Relaxed structures: I4/mmm TiAl3(001) on Fm-3m TiN(100)

5 cells of TiAl3(001) on 8 of TiN(100), with [2-10] along [001]; the film is strained by −0.8% and −0.8% in the plane and +0.3% along its normal. The learned potential PET-MAD placed the film on the substrate, for up to three pairs of terminations. DFT then relaxed up to 6 Å on each side of the interface, with the rest of the substrate held and the rest of the film rigid, and the same atoms of each slab alone.

The interface (45 Al, 48 N and 63 Ti atoms), relaxed in r2SCAN+rVV10:
156
Lattice="5.9858 5.9858 0 -5.9858 5.9858 0 0 0 38.4" pbc="T T F"
N -2.991 2.993 7.397
N 0.001 2.993 7.397
N -5.984 5.985 7.397
N -2.992 5.985 7.397
N 0.001 5.985 7.397
N 2.994 5.985 7.397
N -2.992 8.978 7.397
N 0.001 8.978 7.397
Ti -1.496 4.487 7.58
Ti 1.496 4.487 7.58
Ti -4.489 7.48 7.58
Ti -1.496 7.48 7.58
Ti 1.496 7.48 7.58
Ti 4.489 7.48 7.58
Ti -1.496 10.473 7.58
Ti 1.496 10.473 7.58
Ti -0.002 2.991 9.581
Ti 2.991 2.991 9.581
N -1.497 4.488 9.561
N 1.496 4.488 9.561
Ti -2.995 5.984 9.581
Ti -0.002 5.984 9.581
Ti 2.991 5.984 9.581
Ti 5.984 5.984 9.581
N -4.49 7.481 9.561
N -1.497 7.481 9.561
N 1.496 7.481 9.561
N 4.489 7.481 9.561
Ti -0.002 8.977 9.581
Ti 2.991 8.977 9.581
N -1.497 10.473 9.561
N 1.496 10.473 9.561
Ti 1.494 1.496 11.661
N -0.001 2.992 11.691
N 2.992 2.992 11.691
Ti -1.499 4.489 11.661
Ti 1.494 4.489 11.661
Ti 4.487 4.489 11.661
N -2.993 5.984 11.691
N -0.001 5.984 11.691
N 2.992 5.984 11.691
N 5.985 5.984 11.691
Ti -1.499 7.482 11.661
Ti 1.494 7.482 11.661
Ti 4.487 7.482 11.661
N -0.001 8.977 11.691
N 2.992 8.977 11.691
Ti 1.494 10.475 11.661
N -1.497 1.507 13.788
N 1.494 1.496 13.81
Ti -2.98 3.036 13.787
Ti -0.012 2.993 13.809
Ti 2.992 3.002 13.809
N -1.499 4.489 13.764
N 1.506 4.487 13.788
N 4.487 4.489 13.764
Ti -0.017 5.941 13.788
Ti -2.984 5.984 13.809
Ti 3.035 5.971 13.787
N -1.5 7.47 13.787
N 1.494 7.482 13.759
Ti -0.046 8.993 13.788
N 1.483 10.477 13.787
Ti -0.003 11.961 13.809
N 0.001 0.016 15.942
Ti -1.505 1.529 15.942
N 0.015 2.989 15.942
Ti -1.499 4.488 15.882
Ti 1.528 4.495 15.942
Ti 4.487 4.489 15.883
N -3.012 5.988 15.942
N 0.006 5.978 15.887
N 2.997 5.993 15.886
Ti -1.492 7.448 15.941
Ti 1.494 7.481 15.861
N -2.998 8.961 15.942
N -0.009 8.97 15.887
N 2.982 8.985 15.886
Ti 1.461 10.467 15.941
Ti 1.494 1.496 16.003
N 1.494 7.481 17.847
N -1.499 4.488 17.924
N 4.487 4.488 17.927
Ti 0.004 3.03 18.04
Ti -3.066 3.067 17.953
Ti -3.001 5.947 18.04
Ti 0.067 5.91 17.953
Ti 5.946 5.99 18.04
Ti 3.065 6.055 17.953
Ti -0.077 8.908 17.953
Ti -2.957 8.972 18.041
N -1.532 1.595 18.103
N 1.593 4.522 18.103
N -1.465 7.382 18.103
N 1.395 10.441 18.103
N 1.494 1.495 18.194
Al 1.494 7.481 19.914
Ti -1.955 2.122 20.198
Ti 2.12 4.945 20.198
Ti -1.042 6.855 20.199
Ti 0.867 10.017 20.198
Ti 1.494 1.496 20.317
Al -0.175 3.995 20.676
Al -2.823 4.981 20.675
Al 4.979 5.812 20.676
Al -1.993 9.149 20.676
Al 0.809 5.763 22.531
Al 3.213 6.796 22.532
Al -0.225 8.165 22.532
Al 2.178 9.2 22.531
Al -0.354 1.976 22.552
Al 1.975 3.343 22.552
Al -4.973 5.633 22.552
Al -2.644 7 22.552
Al -1.499 4.488 22.841
Al 4.487 4.488 22.841
Al 1.494 1.495 24.648
Al -2.105 2.651 24.738
Ti 0.276 3.895 24.726
Ti -3.274 5.082 24.726
Al 2.65 5.095 24.738
Al -0.892 6.325 24.739
Ti 5.08 6.263 24.726
Ti 1.494 7.481 24.707
Ti -2.092 8.699 24.726
Al 0.338 9.867 24.739
Al -0.301 2.094 26.853
Al 2.092 3.292 26.854
Al -1.5 4.489 26.854
Al 4.488 4.489 26.853
Al -5.091 5.686 26.854
Al 0.896 5.686 26.853
Al -2.695 6.883 26.853
Al 3.289 6.883 26.854
Al -0.303 8.08 26.854
Al 2.093 9.277 26.853
Ti 1.493 1.494 29.004
Ti -2.098 2.691 29.004
Al 0.295 3.888 28.951
Al -3.297 5.085 28.951
Ti 2.691 5.085 29.004
Ti -0.901 6.283 29.004
Al 5.083 6.283 28.951
Al 1.492 7.48 28.951
Al -2.1 8.677 28.951
Ti 0.296 9.874 29.004
Al -0.306 2.095 31.059
Al 2.09 3.291 31.058
Al -1.501 4.488 31.058
Al 4.482 4.489 31.059
Al -5.093 5.685 31.058
Al 0.891 5.686 31.059
Al -2.7 6.884 31.059
Al 3.287 6.882 31.058
Al -0.304 8.079 31.058
Al 2.088 9.278 31.059

The strained slab of I4/mmm TiAl3(001) alone (45 Al and 15 Ti atoms), relaxed in r2SCAN+rVV10:
60
Lattice="5.9858 5.9858 0 -5.9858 5.9858 0 0 0 24" pbc="T T F"
Al 0.294 3.889 6.622
Al -3.297 5.086 6.622
Al 5.083 6.283 6.622
Al 1.491 7.481 6.622
Al -2.1 8.678 6.622
Ti 1.491 1.495 6.741
Ti -2.1 2.692 6.741
Ti 2.688 5.086 6.741
Ti -0.903 6.284 6.741
Ti 0.294 9.875 6.741
Al -0.304 2.094 8.836
Al 2.09 3.291 8.836
Al -1.501 4.488 8.836
Al 4.484 4.488 8.836
Al -5.093 5.685 8.836
Al 0.893 5.685 8.836
Al -2.699 6.882 8.836
Al 3.287 6.882 8.836
Al -0.304 8.079 8.836
Al 2.09 9.277 8.836
Al 1.492 1.495 10.959
Al -2.1 2.692 10.959
Ti 0.295 3.89 11.008
Ti -3.297 5.087 11.008
Al 2.689 5.087 10.959
Al -0.902 6.284 10.959
Ti 5.083 6.284 11.008
Ti 1.492 7.481 11.008
Ti -2.1 8.678 11.008
Al 0.295 9.875 10.959
Al -0.303 2.095 13.124
Al 2.09 3.292 13.125
Al -1.502 4.489 13.125
Al 4.486 4.489 13.124
Al -5.093 5.686 13.125
Al 0.894 5.686 13.124
Al -2.697 6.883 13.124
Al 3.287 6.883 13.125
Al -0.304 8.08 13.125
Al 2.092 9.277 13.124
Al 0.293 3.889 15.222
Al -3.299 5.086 15.222
Al 5.082 6.283 15.222
Al 1.49 7.48 15.222
Al -2.101 8.677 15.222
Ti 1.492 1.494 15.275
Ti -2.1 2.691 15.275
Ti 2.689 5.086 15.275
Ti -0.903 6.283 15.275
Ti 0.295 9.874 15.275
Al -0.308 2.095 17.33
Al 2.089 3.291 17.329
Al -1.503 4.488 17.329
Al 4.481 4.489 17.33
Al -5.094 5.685 17.329
Al 0.889 5.687 17.33
Al -2.702 6.884 17.33
Al 3.286 6.882 17.329
Al -0.306 8.079 17.329
Al 2.086 9.278 17.33

The interface (45 Al, 48 N and 63 Ti atoms), relaxed in r2SCAN+rVV10:
156
Lattice="5.9858 5.9858 0 -5.9858 5.9858 0 0 0 38.4" pbc="T T F"
N -2.991 2.993 7.277
N 0.001 2.993 7.277
N -5.984 5.985 7.277
N -2.992 5.985 7.277
N 0.001 5.985 7.277
N 2.994 5.985 7.277
N -2.992 8.978 7.277
N 0.001 8.978 7.277
Ti -1.496 4.487 7.459
Ti 1.496 4.487 7.459
Ti -4.489 7.48 7.459
Ti -1.496 7.48 7.459
Ti 1.496 7.48 7.459
Ti 4.489 7.48 7.459
Ti -1.496 10.473 7.459
Ti 1.496 10.473 7.459
N -1.497 4.488 9.44
N 1.496 4.488 9.44
N -4.49 7.481 9.44
N -1.497 7.481 9.44
N 1.496 7.481 9.44
N 4.489 7.481 9.44
N -1.497 10.473 9.44
N 1.496 10.473 9.44
Ti -0.002 2.991 9.46
Ti 2.991 2.991 9.46
Ti -2.995 5.984 9.46
Ti -0.002 5.984 9.46
Ti 2.991 5.984 9.46
Ti 5.984 5.984 9.46
Ti -0.002 8.977 9.46
Ti 2.991 8.977 9.46
Ti 1.494 1.496 11.54
Ti -1.499 4.489 11.54
Ti 1.494 4.489 11.54
Ti 4.487 4.489 11.54
Ti -1.499 7.482 11.54
Ti 1.494 7.482 11.54
Ti 4.487 7.482 11.54
Ti 1.494 10.475 11.54
N -0.001 2.992 11.57
N 2.992 2.992 11.57
N -2.993 5.984 11.57
N -0.001 5.984 11.57
N 2.992 5.984 11.57
N 5.985 5.984 11.57
N -0.001 8.977 11.57
N 2.992 8.977 11.57
N -1.498 4.489 13.647
N 4.488 4.489 13.637
N 1.495 1.496 13.667
Ti 0.01 2.958 13.694
Ti 2.973 2.988 13.689
N -4.491 4.49 13.653
N 1.494 4.488 13.653
Ti -5.97 5.99 13.689
Ti -3.007 6.019 13.694
Ti 0.032 5.998 13.694
Ti 2.988 6.004 13.689
N -1.498 7.481 13.653
N 1.495 7.482 13.667
N 4.487 7.483 13.653
Ti 0.003 8.959 13.689
Ti 2.957 8.966 13.694
Ti -1.506 1.512 15.794
Ti 1.494 1.497 15.805
N -2.996 2.996 15.817
N -0.006 2.992 15.817
Ti -4.475 4.497 15.794
Ti -1.498 4.489 15.793
Ti 1.478 4.481 15.794
Ti 4.487 4.489 15.76
N -2.992 5.987 15.817
N -0.001 5.982 15.817
N 2.988 5.98 15.822
N 5.979 5.989 15.822
Ti -1.491 7.466 15.794
Ti 1.494 7.482 15.805
N -2.99 8.976 15.822
N 0.001 8.984 15.822
N 4.487 4.489 17.808
Ti -3.019 3.04 17.908
Ti -0.05 2.969 17.908
Ti 3.015 3.039 17.893
N -4.486 4.516 17.866
N -1.499 4.49 17.851
N 1.489 4.463 17.866
Ti 0.021 5.939 17.909
Ti -2.948 6.01 17.908
Ti 3.037 5.962 17.893
N -1.472 7.477 17.866
N 4.46 7.488 17.866
Ti -0.048 9.003 17.893
Ti -0.026 11.925 17.893
N 1.494 1.497 18.055
N 1.494 7.483 18.055
Al 1.492 1.499 20.136
Al 1.492 7.486 20.137
Al 2.693 5.047 20.546
Al 5.038 6.286 20.545
Al -2.057 8.687 20.547
Al 0.29 9.924 20.545
Al -2.081 2.738 20.584
Al 0.254 3.913 20.583
Al -3.257 5.072 20.583
Al -0.922 6.249 20.583
Ti 2.068 3.281 22.526
Ti -5.072 5.706 22.525
Ti 3.271 6.909 22.526
Ti -0.289 8.064 22.526
Al -0.311 2.09 22.609
Ti -1.502 4.493 22.613
Al 4.484 4.493 22.595
Al 0.901 5.684 22.609
Al -2.692 6.896 22.609
Al 2.081 9.289 22.609
Al 1.491 1.5 24.692
Al -2.096 2.692 24.706
Al 0.299 3.899 24.706
Al -3.303 5.087 24.706
Al 2.695 5.095 24.699
Al -0.908 6.294 24.706
Al 5.085 6.282 24.699
Al 1.491 7.486 24.692
Al -2.103 8.69 24.699
Al 0.287 9.878 24.699
Ti -0.304 2.099 26.816
Ti 4.485 4.493 26.816
Ti 0.893 5.691 26.816
Ti -2.698 6.888 26.816
Ti 2.09 9.282 26.816
Al 2.088 3.296 26.878
Al -1.503 4.493 26.878
Al -5.095 5.69 26.878
Al 3.286 6.887 26.878
Al -0.306 8.084 26.878
Al 1.49 1.5 29.02
Al -2.102 2.697 29.02
Al 0.292 3.893 29.02
Al -3.3 5.09 29.02
Al 2.687 5.091 29.02
Al -0.905 6.288 29.02
Al 5.08 6.287 29.02
Al 1.489 7.484 29.02
Al -2.103 8.682 29.02
Al 0.292 9.88 29.02
Ti 2.084 3.292 31.078
Ti -1.507 4.489 31.078
Ti -5.098 5.686 31.078
Ti 3.282 6.883 31.078
Ti -0.31 8.08 31.078
Al -0.309 2.094 31.175
Al 4.48 4.488 31.175
Al 0.888 5.685 31.175
Al -2.703 6.882 31.175
Al 2.086 9.277 31.175

The strained slab of I4/mmm TiAl3(001) alone (45 Al and 15 Ti atoms), relaxed in r2SCAN+rVV10:
60
Lattice="5.9858 5.9858 0 -5.9858 5.9858 0 0 0 24" pbc="T T F"
Al 1.494 1.5 6.688
Al -2.097 2.698 6.688
Al 0.296 3.896 6.688
Al -3.295 5.093 6.688
Al 2.691 5.092 6.688
Al -0.9 6.289 6.688
Al 5.085 6.29 6.688
Al 1.493 7.487 6.688
Al -2.098 8.684 6.688
Al 0.297 9.881 6.688
Ti 2.092 3.297 8.697
Ti -1.499 4.494 8.697
Ti -5.091 5.691 8.697
Ti 3.289 6.888 8.697
Ti -0.302 8.085 8.697
Al -0.302 2.1 8.791
Al 4.487 4.494 8.791
Al 0.895 5.691 8.791
Al -2.696 6.888 8.791
Al 2.092 9.283 8.791
Al 1.493 1.502 10.864
Al -2.099 2.699 10.864
Al 0.296 3.897 10.864
Al -3.295 5.094 10.864
Al 2.69 5.093 10.864
Al -0.902 6.29 10.864
Al 5.085 6.291 10.864
Al 1.494 7.488 10.864
Al -2.098 8.685 10.864
Al 0.296 9.882 10.864
Ti -0.302 2.102 12.974
Al 2.09 3.298 13.036
Al -1.501 4.496 13.036
Ti 4.486 4.496 12.974
Al -5.093 5.693 13.036
Ti 0.895 5.693 12.974
Ti -2.697 6.891 12.974
Al 3.287 6.89 13.036
Al -0.304 8.087 13.036
Ti 2.092 9.285 12.974
Al 1.491 1.503 15.178
Al -2.1 2.7 15.178
Al 0.293 3.896 15.178
Al -3.298 5.093 15.178
Al 2.688 5.094 15.178
Al -0.903 6.291 15.178
Al 5.082 6.29 15.178
Al 1.49 7.487 15.178
Al -2.101 8.685 15.178
Al 0.294 9.883 15.178
Ti 2.086 3.295 17.236
Ti -1.505 4.492 17.236
Ti -5.097 5.689 17.236
Ti 3.283 6.886 17.236
Ti -0.308 8.083 17.236
Al -0.307 2.097 17.333
Al 4.481 4.491 17.333
Al 0.89 5.688 17.333
Al -2.701 6.885 17.333
Al 2.087 9.28 17.333
